Relaxed point defects in Ag2GeMgTe4 (I-4)

Each is one defect in a periodic cell, named by the atoms that it adds and removes. Nearby atoms may have rearranged, and its site needn't be the most stable one. Unless it was free, the lattice is the bulk crystal's, which may come from another functional.

Te in place of one Ag atom (Ag11Ge6Mg6Te25, charge +2, atomic moments summing to 0.6 μB), relaxed in r2SCAN:
48
Lattice="3.2039 -9.6118 -6.2249 3.2039 9.6118 -6.2249 9.6118 -3.2039 6.2249" pbc="T T T"
Ag 6.452 -3.178 -9.415
Mg 9.582 0.002 -9.351
Te 4.916 -4.81 -7.777
Te 7.885 -1.51 -7.778
Te 4.907 1.52 -7.78
Ge 6.546 -6.262 -6.34
Ag 9.632 -3.149 -6.306
Ag 3.213 -3.182 -6.221
Ge 6.388 -0.003 -6.247
Ge 12.675 0.177 -6.124
Ag 9.616 3.235 -6.145
Ge 6.565 6.243 -6.117
Te 4.989 -7.74 -4.797
Te 14.177 -5.056 -4.755
Te 8.005 -4.816 -4.736
Te 4.868 -1.501 -4.717
Te 11.241 -1.491 -4.733
Te 7.936 1.48 -4.747
Te 4.863 4.836 -4.741
Mg 6.392 3.14 -3.166
Ag 3.175 -6.397 -3.143
Ag 9.592 -6.367 -3.109
Mg 6.431 -3.163 -3.124
Mg 12.771 -3.158 -3.115
Ag 3.224 0.02 -3.082
Ag 9.561 -0.03 -3.119
Mg 12.773 3.219 -3.051
Ag 9.652 6.397 -3.016
Te 8.055 4.689 -1.552
Te 10.969 -10.934 -1.453
Te 8.026 -7.994 -1.52
Te 4.783 -4.797 -1.54
Te 11.128 -4.735 -1.512
Te 8.102 -1.684 -1.467
Te 11.104 1.602 -1.519
Te 4.761 1.656 -1.486
Te 1.902 -1.83 -1.444
Ge 9.468 3.048 -0.114
Te 12.754 6.346 -0.063
Ge 9.623 -3.218 0.009
Ag 6.395 -0.07 0.049
Ag 12.813 -0.074 -0.014
Te 11.127 -8.022 1.544
Te 11.156 -1.724 1.53
Te 8.098 -4.688 1.557
Te 4.76 -1.734 1.592
Te 8.02 1.656 1.555
Mg 9.674 0.007 3.093

Te in place of one Mg atom (Ag12Ge6Mg5Te25, charge +2), loosely relaxed in r2SCAN:
48
Lattice="3.2039 -9.6118 -6.2249 3.2039 9.6118 -6.2249 9.6118 -3.2039 6.2249" pbc="T T T"
Ag 6.4 0.019 -12.422
Ag 6.376 -3.169 -9.286
Ag 6.38 3.228 -9.335
Te 4.88 -4.891 -7.748
Te 7.948 -1.529 -7.742
Te 4.91 1.534 -7.737
Ge 6.359 -0.062 -6.273
Ge 6.345 -6.37 -6.179
Ag 3.204 -3.217 -6.212
Ag 9.57 -3.191 -6.178
Ge 12.811 -0.002 -6.224
Te 4.723 5.042 -4.892
Te 8.101 1.416 -4.843
Te 4.839 -7.901 -4.704
Te 7.948 -4.922 -4.713
Te 14.35 -4.872 -4.703
Te 4.877 -1.523 -4.708
Te 11.28 -1.525 -4.73
Ag 3.172 0.002 -3.16
Te 6.395 3.174 -3.158
Mg 6.392 -9.576 -3.128
Ag 9.614 -6.389 -3.078
Mg 6.422 -3.22 -3.126
Mg 12.794 -3.201 -3.089
Ag 9.653 -0.044 -3.067
Te 11.105 -11.154 -1.488
Te 8.108 -8.095 -1.517
Te 4.717 -4.74 -1.522
Te 11.132 -4.742 -1.492
Te 8.109 -1.706 -1.511
Te 1.683 -1.627 -1.511
Te 11.138 1.699 -1.535
Te 8.188 4.813 -1.403
Te 4.62 1.518 -1.349
Ag 6.488 -6.356 -0.051
Ge 3.252 -3.142 -0.082
Ge 9.63 -3.214 -0.009
Ag 12.756 -0.041 -0.05
Ag 6.487 -0.088 0.075
Ge 9.676 3.142 0.069
Te 11.135 -8.11 1.503
Te 8.099 -4.696 1.507
Te 4.712 -1.693 1.532
Te 11.118 -1.678 1.501
Te 8.06 1.71 1.529
Mg 9.644 -6.383 3.081
Ag 6.435 -3.178 3.087
Mg 9.575 -0.02 3.113

Te in place of one Mg atom (Ag12Ge6Mg5Te25, charge +1, atomic moments summing to 0.6 μB), loosely relaxed in r2SCAN:
48
Lattice="3.2039 -9.6118 -6.2249 3.2039 9.6118 -6.2249 9.6118 -3.2039 6.2249" pbc="T T T"
Ag 6.418 0.032 -12.394
Ag 6.401 -3.233 -9.292
Ag 6.334 3.246 -9.285
Te 4.904 -4.903 -7.688
Te 7.983 -1.605 -7.742
Te 4.907 1.495 -7.721
Ge 6.421 -0.089 -6.301
Ag 9.67 -3.268 -6.187
Ag 3.25 -3.183 -6.177
Ge 12.822 -0.007 -6.217
Ge 6.367 -6.387 -6.105
Te 8.144 1.438 -4.959
Te 4.706 5.067 -4.995
Te 7.944 -4.882 -4.663
Te 14.386 -4.889 -4.689
Te 4.893 -1.455 -4.676
Te 11.284 -1.516 -4.716
Te 4.821 -7.886 -4.627
Te 6.031 2.863 -3.554
Mg 6.395 -9.603 -3.115
Ag 9.642 -6.362 -3.079
Mg 6.418 -3.174 -3.105
Mg 12.814 -3.215 -3.111
Ag 9.614 -0.008 -3.111
Ag 3.162 0.068 -3.107
Ag 9.571 6.349 -3.038
Te 11.097 1.72 -1.566
Te 11.1 -11.175 -1.481
Te 8.144 -8.105 -1.54
Te 4.71 -4.703 -1.527
Te 11.15 -4.722 -1.467
Te 8.118 -1.667 -1.495
Te 1.667 -1.614 -1.525
Te 8.078 4.651 -1.481
Te 4.607 1.507 -1.224
Ag 6.571 -6.283 -0.119
Ge 3.267 -3.086 -0.081
Ag 12.708 -0.039 -0.125
Ge 9.648 -3.175 0.005
Ge 9.651 3.214 0.029
Ag 6.538 -0.057 0.15
Te 11.138 -8.09 1.502
Te 8.107 -4.648 1.522
Te 11.132 -1.636 1.518
Te 4.75 -1.698 1.561
Te 8.125 1.737 1.565
Mg 9.624 -6.381 3.082
Mg 9.587 -0.006 3.165

Te in place of one Ge atom (Ag12Ge5Mg6Te25, charge +2), relaxed in r2SCAN:
48
Lattice="3.2039 -9.6118 -6.2249 3.2039 9.6118 -6.2249 9.6118 -3.2039 6.2249" pbc="T T T"
Ag 6.362 -3.23 -9.411
Te 8.067 -1.688 -7.93
Te 4.802 1.623 -7.843
Te 4.89 -4.856 -7.732
Ge 12.79 -0.026 -6.252
Ge 6.395 -6.375 -6.225
Ag 9.656 -3.263 -6.237
Te 6.421 -0.055 -6.211
Ge 6.436 6.375 -6.227
Te 4.867 -7.905 -4.758
Te 14.35 -4.885 -4.767
Te 7.941 -4.882 -4.719
Te 11.24 -1.5 -4.728
Te 4.87 4.889 -4.739
Te 8.056 1.678 -4.59
Te 4.675 -1.634 -4.51
Mg 6.476 -9.551 -3.21
Ag 3.212 -6.396 -3.174
Mg 12.744 -3.26 -3.181
Ag 9.613 -6.38 -3.119
Ag 9.614 0.022 -3.082
Mg 6.441 -3.262 -3.033
Ag 3.116 0.05 -3.022
Mg 6.326 3.253 -3.02
Te 11.123 -11.128 -1.512
Te 8.115 -8.076 -1.523
Te 4.702 -4.79 -1.499
Te 11.142 -4.765 -1.48
Te 1.688 -1.721 -1.488
Te 8.127 -1.672 -1.483
Te 11.128 1.683 -1.507
Te 8.147 4.736 -1.543
Te 4.696 1.664 -1.446
Ag 12.783 -6.48 0.047
Ag 6.491 -6.375 -0.005
Ge 9.659 -3.199 -0.002
Ag 6.439 -0.01 0.029
Ag 12.775 0.027 0.013
Ge 9.603 3.195 -0.002
Te 11.091 -8.138 1.516
Te 8.098 -4.668 1.503
Te 4.761 -1.717 1.49
Te 11.144 -1.673 1.523
Te 8.071 1.715 1.51
Mg 9.594 -6.395 3.08
Ag 6.44 -3.17 3.112
Mg 9.601 0.028 3.112
Ag 9.621 -3.2 6.201

Ag in place of one Te atom (Ag13Ge6Mg6Te23, charge +1), loosely relaxed in r2SCAN:
48
Lattice="3.2039 -9.6118 -6.2249 3.2039 9.6118 -6.2249 9.6118 -3.2039 6.2249" pbc="T T T"
Ag 6.388 -3.313 -9.278
Mg 9.662 -0.083 -9.086
Ag 5.892 3.58 -8.896
Te 4.953 -5.005 -7.657
Te 7.854 -1.571 -7.713
Te 4.843 1.416 -7.726
Ag 3.326 -3.239 -6.251
Ag 9.573 -3.268 -6.208
Ge 6.408 -0.007 -6.184
Ge 12.811 0.01 -6.161
Ag 3.208 3.154 -6.224
Ge 6.389 6.363 -6.216
Ge 6.321 -6.701 -6.118
Te 7.859 -4.992 -4.766
Te 8.011 1.502 -4.767
Te 4.89 -1.514 -4.692
Te 11.265 -1.528 -4.724
Te 4.866 4.884 -4.719
Te 14.319 -4.98 -4.64
Ag 9.645 -6.305 -3.177
Mg 6.452 -3.238 -3.172
Mg 6.554 3.269 -3.208
Mg 12.735 -3.268 -3.124
Ag 9.65 0.023 -3.094
Ag 3.299 0.104 -3.099
Te 8.132 -1.699 -1.559
Te 4.855 1.81 -1.62
Te 11.182 -11.042 -1.463
Te 8.191 -8.046 -1.527
Te 4.744 -4.715 -1.492
Te 1.743 -1.616 -1.505
Te 11.164 1.702 -1.507
Te 8.154 4.802 -1.525
Te 11.128 -4.779 -1.441
Ag 12.557 6.177 -0.176
Ag 6.495 0.072 -0.148
Ag 6.49 -6.409 -0.002
Ge 9.63 -3.183 -0.009
Ge 9.616 3.204 -0.027
Ag 2.711 0.402 0.416
Te 4.647 -1.527 1.413
Te 11.112 -7.983 1.506
Te 7.982 -4.572 1.504
Te 11.132 -1.689 1.546
Te 8.074 1.722 1.471
Mg 9.496 -6.288 3.068
Ag 6.379 -2.988 3.147
Mg 9.648 0.089 3.09

Ag in place of one Te atom (Ag13Ge6Mg6Te23, charge +3), loosely relaxed in r2SCAN:
48
Lattice="3.2039 -9.6118 -6.2249 3.2039 9.6118 -6.2249 9.6118 -3.2039 6.2249" pbc="T T T"
Ag 6.382 -3.293 -9.409
Ag 5.934 3.529 -8.796
Mg 10.1 -0.71 -8.489
Te 4.854 -4.875 -7.755
Te 4.843 1.355 -7.725
Te 7.74 -1.731 -7.617
Ge 6.458 -6.43 -6.397
Ag 3.225 -3.189 -6.249
Ag 9.649 -3.203 -6.222
Ge 6.336 6.416 -6.203
Ge 6.342 -0.059 -6.136
Ag 9.627 3.211 -6.123
Te 7.88 -4.941 -4.803
Te 4.848 4.847 -4.765
Te 11.324 -1.477 -4.703
Te 8.029 1.383 -4.748
Te 14.251 -4.996 -4.627
Te 4.807 -1.544 -4.647
Mg 6.795 3.441 -3.424
Ag 9.532 -6.365 -3.149
Mg 12.674 -3.304 -3.07
Mg 6.41 -3.237 -3.138
Ag 3.285 0.147 -3.11
Ag 9.672 -0.044 -3.03
Te 4.933 1.979 -1.856
Te 8.061 -1.67 -1.527
Te 1.706 -1.556 -1.491
Te 11.162 1.692 -1.5
Te 8.177 4.818 -1.484
Te 11.174 -10.995 -1.447
Te 8.133 -8.046 -1.389
Te 11.003 -4.788 -1.427
Te 4.732 -4.702 -1.404
Ag 12.363 6.075 -0.295
Ag 6.351 0.138 -0.219
Ag 3.342 0.437 -0.141
Ge 9.55 -3.164 0.024
Ag 12.8 -0.103 -0.041
Ge 9.593 3.144 -0.008
Ge 9.706 -9.52 0.145
Te 7.961 1.714 1.444
Te 11.098 -1.684 1.529
Te 4.609 -1.513 1.461
Te 11.214 -7.971 1.617
Te 7.935 -4.565 1.564
Mg 9.581 0.084 3.015
Mg 9.509 -6.279 3.076
Ag 6.355 -2.923 3.172

Ag in place of one Te atom (Ag13Ge6Mg6Te23, charge -1), relaxed in r2SCAN:
48
Lattice="3.2039 -9.6118 -6.2249 3.2039 9.6118 -6.2249 9.6118 -3.2039 6.2249" pbc="T T T"
Mg 9.144 0.245 -9.491
Ag 6.465 -3.088 -9.397
Ag 6.303 3.128 -9.165
Te 4.989 -4.818 -7.837
Te 7.961 -1.523 -7.702
Te 4.837 1.424 -7.631
Ag 3.319 -3.25 -6.268
Ag 9.728 -3.206 -6.266
Ge 6.334 -6.487 -6.166
Ge 6.439 -0.057 -6.17
Ag 3.182 3.172 -6.151
Ag 4.527 -7.8 -4.914
Te 7.996 -4.832 -4.817
Te 14.263 -4.903 -4.713
Te 4.919 -1.569 -4.673
Te 11.285 -1.513 -4.699
Te 7.991 1.504 -4.728
Te 4.897 4.906 -4.717
Ag 9.569 -6.35 -3.146
Mg 6.513 -3.26 -3.12
Mg 12.751 -3.242 -3.08
Ag 3.321 0.027 -3.101
Ag 9.622 -0.003 -3.053
Mg 6.454 3.202 -3.132
Te 8.054 -8.165 -1.687
Te 8.193 4.751 -1.588
Te 11.243 -11.079 -1.469
Te 4.741 -4.75 -1.519
Te 1.774 -1.639 -1.474
Te 4.799 1.725 -1.533
Te 11.196 1.676 -1.514
Te 11.114 -4.788 -1.448
Te 8.098 -1.687 -1.44
Ag 6.497 -6.478 -0.082
Ge 9.593 -9.6 -0.027
Ge 3.255 -3.199 0.039
Ge 9.627 -3.225 0.034
Ag 6.302 -0.071 0.021
Ge 9.599 3.165 -0.029
Ag 12.719 6.249 -0.034
Te 11.261 -8.159 1.49
Te 8.088 -4.749 1.526
Te 8.024 1.681 1.46
Te 11.13 -1.723 1.587
Te 4.573 -1.582 1.638
Mg 9.728 -6.408 3.108
Ag 6.487 -3.058 3.079
Mg 9.647 0.121 3.092

Ag in place of one Te atom (Ag13Ge6Mg6Te23, charge -3), relaxed in r2SCAN:
48
Lattice="3.2039 -9.6118 -6.2249 3.2039 9.6118 -6.2249 9.6118 -3.2039 6.2249" pbc="T T T"
Ag 6.563 -3.146 -9.342
Ag 6.66 2.731 -9.347
Te 4.996 -4.829 -7.815
Te 8.006 -1.441 -7.739
Te 4.894 1.426 -7.643
Ag 9.801 -3.092 -6.29
Ge 6.442 -6.525 -6.235
Ag 3.23 -3.349 -6.185
Ge 6.437 -0.087 -6.151
Ag 3.259 3.234 -6.208
Ag 4.538 -7.94 -5.344
Te 8.097 -4.833 -4.929
Te 4.954 4.931 -4.771
Te 4.935 -1.651 -4.664
Te 11.372 -1.504 -4.665
Te 8.002 1.464 -4.687
Te 14.233 -5.001 -4.61
Mg 5.778 -9.087 -3.276
Ag 9.548 -6.419 -3.17
Mg 6.538 -3.425 -3.161
Ag 3.3 -0.006 -3.157
Mg 6.493 3.259 -3.19
Mg 12.763 -3.249 -3.038
Ag 9.63 -0.076 -3.025
Te 7.878 -8.022 -1.661
Te 4.822 -4.958 -1.621
Te 4.875 1.695 -1.649
Te 8.218 4.769 -1.592
Te 8.044 -1.755 -1.461
Te 1.686 -1.545 -1.472
Te 11.184 1.676 -1.523
Te 11.352 -11.136 -1.45
Te 11.104 -4.836 -1.449
Ge 9.646 -9.518 -0.07
Ge 3.35 -3.143 -0.068
Ge 9.612 -3.251 0.023
Ag 6.247 -0.115 0.036
Ge 9.558 3.123 0.005
Ag 12.55 6.096 -0.03
Ag 6.486 -6.399 0.066
Te 11.19 -1.711 1.468
Te 8.011 1.563 1.499
Te 8.083 -4.688 1.595
Te 11.298 -8.213 1.689
Te 4.477 -1.441 1.722
Mg 9.74 -6.389 3.133
Ag 6.421 -2.934 3.073
Mg 9.719 0.036 3.089

Ag in place of one Te atom (Ag13Ge6Mg6Te23, charge +2, atomic moments summing to 0.7 μB), relaxed in r2SCAN:
48
Lattice="3.2039 -9.6118 -6.2249 3.2039 9.6118 -6.2249 9.6118 -3.2039 6.2249" pbc="T T T"
Ag 6.36 -3.35 -9.434
Ag 5.919 3.528 -8.808
Mg 10.164 -0.793 -8.462
Te 4.866 -4.874 -7.707
Te 7.721 -1.69 -7.698
Te 4.821 1.367 -7.716
Ag 9.58 -3.195 -6.254
Ge 6.338 -6.519 -6.233
Ag 3.249 -3.165 -6.237
Ge 6.367 -0.043 -6.156
Ge 6.359 6.389 -6.206
Te 7.875 -4.927 -4.778
Te 8.071 1.403 -4.799
Te 4.878 4.827 -4.761
Te 11.316 -1.499 -4.732
Te 14.256 -4.984 -4.65
Te 4.832 -1.505 -4.641
Mg 6.746 3.33 -3.377
Ag 9.555 -6.359 -3.16
Mg 6.432 -3.214 -3.15
Mg 12.678 -3.305 -3.085
Ag 3.298 0.155 -3.058
Ag 9.677 -0.047 -3.042
Te 4.869 2.023 -1.791
Te 11.191 -10.983 -1.461
Te 4.739 -4.7 -1.45
Te 1.717 -1.585 -1.491
Te 8.056 -1.647 -1.511
Te 11.15 1.711 -1.51
Te 8.143 4.82 -1.515
Te 8.156 -8.079 -1.439
Te 11.014 -4.772 -1.426
Ag 12.379 6.084 -0.312
Ag 6.32 0.184 -0.235
Ag 3.279 0.414 -0.054
Ag 6.465 -6.379 0.041
Ge 9.557 -3.146 0.022
Ag 12.78 -0.078 -0.024
Ge 9.577 3.18 -0.023
Ge 9.698 -9.524 0.131
Te 7.982 1.721 1.435
Te 4.637 -1.542 1.453
Te 11.2 -7.969 1.602
Te 7.957 -4.567 1.554
Te 11.104 -1.682 1.553
Mg 9.617 0.131 3.036
Mg 9.515 -6.279 3.074
Ag 6.382 -2.947 3.193

Ag in place of one Te atom (Ag13Ge6Mg6Te23, charge -2, atomic moments summing to 0.6 μB), relaxed in r2SCAN:
48
Lattice="3.2039 -9.6118 -6.2249 3.2039 9.6118 -6.2249 9.6118 -3.2039 6.2249" pbc="T T T"
Ag 6.545 -3.134 -9.353
Ag 6.651 2.79 -9.282
Te 5.005 -4.824 -7.816
Te 7.999 -1.463 -7.737
Te 4.886 1.422 -7.651
Ag 9.75 -3.16 -6.299
Ge 6.419 -6.545 -6.244
Ag 3.265 -3.341 -6.181
Ge 6.437 -0.086 -6.162
Ag 3.233 3.192 -6.208
Ag 4.516 -7.916 -5.28
Te 8.04 -4.862 -4.888
Te 4.937 -1.63 -4.67
Te 11.325 -1.537 -4.68
Te 8.019 1.472 -4.732
Te 4.929 4.902 -4.748
Te 14.254 -4.983 -4.647
Mg 5.797 -9.098 -3.231
Ag 9.583 -6.382 -3.171
Mg 6.511 3.223 -3.186
Mg 6.531 -3.365 -3.143
Mg 12.759 -3.259 -3.051
Ag 3.318 0.007 -3.142
Ag 9.622 -0.058 -3.039
Te 7.982 -8.08 -1.675
Te 4.744 -4.82 -1.574
Te 4.886 1.689 -1.626
Te 8.218 4.759 -1.595
Te 11.295 -11.085 -1.473
Te 1.737 -1.581 -1.467
Te 11.193 1.669 -1.53
Te 11.123 -4.832 -1.431
Te 8.07 -1.737 -1.45
Ag 12.544 6.121 -0.116
Ge 9.624 -9.549 -0.015
Ag 6.478 -6.411 -0.043
Ge 9.623 -3.251 0.028
Ge 3.294 -3.157 0.014
Ag 6.286 -0.107 0.048
Ge 9.588 3.136 -0.022
Te 11.174 -1.722 1.514
Te 8.033 1.616 1.472
Te 8.087 -4.726 1.566
Te 11.313 -8.234 1.659
Te 4.494 -1.476 1.702
Mg 9.751 -6.405 3.123
Ag 6.447 -2.977 3.059
Mg 9.712 0.08 3.082

Ag in place of one Mg atom (Ag13Ge6Mg5Te24, charge -1), relaxed in r2SCAN:
48
Lattice="3.2039 -9.6118 -6.2249 3.2039 9.6118 -6.2249 9.6118 -3.2039 6.2249" pbc="T T T"
Ag 6.413 -0.008 -12.439
Ag 6.415 -3.212 -9.374
Mg 9.604 -0.022 -9.344
Ag 6.398 3.215 -9.317
Te 4.912 -4.893 -7.732
Te 7.923 -1.554 -7.742
Te 4.911 1.507 -7.713
Ge 6.419 -6.455 -6.24
Ag 3.227 -3.209 -6.219
Ag 9.643 -3.217 -6.227
Ge 6.463 0.002 -6.212
Ag 3.221 3.228 -6.209
Ag 9.607 3.17 -6.205
Ge 6.365 6.392 -6.215
Te 4.866 -7.92 -4.697
Te 7.922 -4.902 -4.726
Te 14.338 -4.89 -4.705
Te 4.887 -1.493 -4.72
Te 11.3 -1.503 -4.713
Te 7.927 1.523 -4.699
Te 4.893 4.885 -4.708
Ag 9.612 -6.402 -3.129
Mg 6.395 -3.207 -3.121
Mg 12.825 -3.197 -3.105
Ag 3.203 0.018 -3.097
Ag 9.598 0.011 -3.129
Ag 6.412 3.199 -3.103
Mg 12.789 3.203 -3.112
Ag 9.602 6.405 -3.088
Te 11.134 -11.13 -1.514
Te 8.106 -8.096 -1.52
Te 4.712 -4.721 -1.494
Te 11.125 -4.734 -1.51
Te 1.681 -1.68 -1.526
Te 8.096 -1.678 -1.512
Te 4.717 1.684 -1.523
Te 11.109 1.683 -1.5
Te 8.088 4.724 -1.522
Ge 9.619 -9.612 -0.006
Ge 9.609 -3.204 -0.006
Ag 6.365 0.008 -0.002
Ge 9.595 3.244 -0.021
Te 11.138 -8.092 1.511
Te 8.069 -4.707 1.503
Te 4.719 -1.709 1.504
Te 11.139 -1.691 1.505
Te 8.085 1.699 1.486
Mg 9.617 0.02 3.099

Mg in place of one Te atom (Ag12Ge6Mg7Te23, charge +2), relaxed in r2SCAN:
48
Lattice="3.2039 -9.6118 -6.2249 3.2039 9.6118 -6.2249 9.6118 -3.2039 6.2249" pbc="T T T"
Ag 6.65 -3.27 -9.142
Ag 5.941 3.564 -8.792
Te 7.915 -1.098 -8.09
Te 4.916 -4.857 -7.749
Mg 10.753 -1.471 -7.723
Te 4.756 1.438 -7.707
Ag 8.769 -3.437 -6.874
Ag 3.287 -3.063 -6.353
Ge 6.411 0.021 -6.241
Ge 6.124 -6.545 -6.105
Ge 6.449 6.349 -6.132
Te 11.415 -1.434 -4.864
Te 7.763 -4.935 -4.785
Te 8.03 1.489 -4.808
Te 4.814 4.859 -4.766
Te 4.901 -1.474 -4.736
Te 14.304 -5.067 -4.606
Mg 6.532 3.232 -3.31
Mg 12.726 -3.277 -3.167
Ag 9.683 -0.026 -3.168
Ag 9.465 -6.356 -3.14
Mg 6.413 -3.166 -3.136
Ag 3.314 0.123 -3.105
Te 8.199 -8.273 -1.552
Te 4.794 1.881 -1.575
Te 7.986 4.893 -1.552
Te 11 -4.732 -1.523
Te 8.094 -1.608 -1.538
Te 11.068 1.768 -1.547
Te 11.287 -10.983 -1.449
Te 4.801 -4.706 -1.415
Te 1.783 -1.613 -1.447
Ag 12.376 6.03 -0.271
Ag 6.605 -6.509 -0.045
Ge 9.575 -3.137 -0.019
Ag 6.344 0.005 -0.045
Ag 12.693 -0.013 -0.046
Ge 9.526 3.253 -0.013
Ge 9.845 -9.397 0.127
Mg 3.067 0.391 0.093
Te 7.952 1.771 1.448
Te 7.969 -4.582 1.502
Te 11.107 -1.684 1.541
Te 11.326 -7.847 1.607
Te 4.503 -1.479 1.634
Mg 9.637 0.169 2.99
Mg 9.51 -6.272 3.066
Ag 6.461 -3.004 3.239

Mg in place of one Te atom (Ag12Ge6Mg7Te23, charge +4), relaxed in r2SCAN:
48
Lattice="3.2039 -9.6118 -6.2249 3.2039 9.6118 -6.2249 9.6118 -3.2039 6.2249" pbc="T T T"
Ag 6.424 -3.234 -9.41
Ag 5.95 3.548 -8.785
Mg 10.602 -1.181 -8.004
Te 7.83 -1.612 -7.75
Te 4.843 1.351 -7.788
Te 4.884 -4.792 -7.747
Ag 9.484 -3.315 -6.308
Ge 6.26 -6.424 -6.238
Ge 6.395 -0.035 -6.203
Ge 6.385 6.387 -6.169
Te 11.331 -1.466 -4.853
Te 7.814 -4.932 -4.758
Te 8.026 1.441 -4.787
Te 4.814 4.849 -4.791
Te 14.229 -5.005 -4.674
Te 4.841 -1.493 -4.704
Mg 6.589 3.296 -3.347
Ag 9.709 -0.023 -3.151
Ag 9.491 -6.375 -3.146
Mg 12.651 -3.304 -3.135
Mg 6.412 -3.152 -3.127
Ag 3.276 0.148 -3.145
Te 4.831 1.879 -1.659
Te 8.098 -1.588 -1.556
Te 11.218 -10.953 -1.481
Te 10.972 -4.767 -1.467
Te 1.752 -1.553 -1.472
Te 11.145 1.695 -1.536
Te 8.103 4.782 -1.548
Te 8.137 -8.117 -1.435
Te 4.766 -4.697 -1.408
Ag 12.3 6.043 -0.373
Ag 12.828 -6.307 -0.053
Ag 12.811 -0.107 -0.098
Ag 6.377 0.055 -0.1
Ag 6.476 -6.428 0.044
Ge 9.556 -3.12 -0.007
Mg 3.133 0.427 0.047
Ge 9.563 3.144 -0.039
Ge 9.789 -9.436 0.14
Te 7.925 -4.533 1.517
Te 11.117 -1.661 1.507
Te 4.559 -1.479 1.545
Te 7.963 1.73 1.464
Te 11.273 -7.899 1.632
Mg 9.648 0.144 2.998
Mg 9.477 -6.249 3.054
Ag 6.39 -2.966 3.236

Mg in place of one Te atom (Ag12Ge6Mg7Te23, charge -2), loosely relaxed in r2SCAN:
48
Lattice="3.2039 -9.6118 -6.2249 3.2039 9.6118 -6.2249 9.6118 -3.2039 6.2249" pbc="T T T"
Ag 6.668 0.307 -11.668
Ag 6.529 2.28 -9.623
Ag 6.567 -3.103 -9.331
Te 5.026 -4.956 -7.78
Te 8.008 -1.418 -7.741
Te 4.859 1.4 -7.577
Ag 9.852 -3.019 -6.291
Ag 3.229 3.254 -6.168
Ag 3.291 -3.389 -6.103
Ge 6.435 -0.112 -6.121
Ge 6.577 -6.648 -6.018
Mg 3.68 -6.614 -5.942
Te 8.097 -4.739 -4.946
Te 8.014 1.442 -4.687
Te 4.958 4.895 -4.698
Te 14.342 -4.92 -4.636
Te 4.945 -1.652 -4.596
Te 11.424 -1.48 -4.638
Mg 5.563 -9.08 -3.534
Ag 9.473 -6.385 -3.184
Mg 6.503 -3.462 -3.074
Mg 6.53 3.202 -3.125
Mg 12.751 -3.284 -3.028
Ag 3.261 -0.097 -3.008
Ag 9.611 -0.128 -3.023
Te 7.589 -7.975 -1.977
Te 4.579 -4.868 -1.596
Te 4.892 1.646 -1.555
Te 11.174 1.667 -1.531
Te 8.243 4.762 -1.549
Te 11.464 -11.277 -1.414
Te 11.128 -4.925 -1.439
Te 8.074 -1.805 -1.415
Te 1.6 -1.473 -1.23
Ge 9.569 -9.469 -0.205
Ag 6.374 -6.383 -0.067
Ge 9.662 -3.316 0.019
Ge 3.265 -3.149 -0.013
Ge 9.664 3.18 0.019
Ag 6.357 -0.131 0.133
Te 8.109 -4.799 1.533
Te 11.234 -1.791 1.488
Te 8.085 1.676 1.523
Te 4.468 -1.497 1.692
Te 11.308 -8.24 1.758
Ag 6.433 -3.05 2.973
Mg 9.691 -0.053 3.028
Mg 9.78 -6.332 3.232

Mg in place of one Te atom (Ag12Ge6Mg7Te23, charge -4), loosely relaxed in r2SCAN:
48
Lattice="3.2039 -9.6118 -6.2249 3.2039 9.6118 -6.2249 9.6118 -3.2039 6.2249" pbc="T T T"
Ag 6.137 -3.161 -9.083
Te 7.985 -1.458 -7.892
Ag 5.746 4.207 -7.876
Te 4.94 1.435 -7.818
Te 4.867 -5.044 -7.508
Ag 9.888 -3.049 -6.512
Ge 6.266 6.268 -6.351
Ge 6.539 -0.025 -6.264
Ag 3.391 3.29 -6.266
Ag 3.264 -3.275 -5.99
Ge 6.448 -6.665 -5.88
Ag 3.591 -9.101 -5.697
Te 8.292 -4.827 -5.07
Te 14.385 -4.885 -4.785
Te 11.354 -1.473 -4.769
Te 8.031 1.616 -4.825
Te 5.033 -1.507 -4.665
Te 4.714 4.956 -4.469
Mg 3.551 -7.063 -3.969
Mg 5.74 -9.372 -3.87
Mg 6.663 -3.435 -3.391
Ag 9.54 -6.406 -3.15
Mg 12.724 -3.292 -3.231
Ag 3.211 -0.019 -3.07
Ag 9.56 -0.04 -3.14
Mg 6.379 3.188 -3.133
Te 5.267 -5.554 -2.376
Te 7.942 -8.485 -2.209
Te 8.273 4.647 -1.656
Te 11.177 1.654 -1.57
Te 11.203 -4.88 -1.476
Te 8.05 -1.79 -1.538
Te 4.82 1.626 -1.512
Te 11.291 -11.305 -1.446
Te 1.545 -1.376 -1.269
Ag 6.78 -6.775 -0.346
Ge 9.643 -9.422 -0.228
Ge 9.666 -3.272 -0.062
Ge 9.645 3.109 0.02
Ag 6.328 -0.154 0.079
Te 8.086 -4.855 1.337
Te 11.232 -1.713 1.408
Te 4.471 -1.713 1.526
Te 8.112 1.574 1.54
Te 11.278 -8.055 1.935
Ag 6.51 -3.125 2.934
Mg 9.689 -0.107 3.189
Mg 9.688 -6.199 3.263
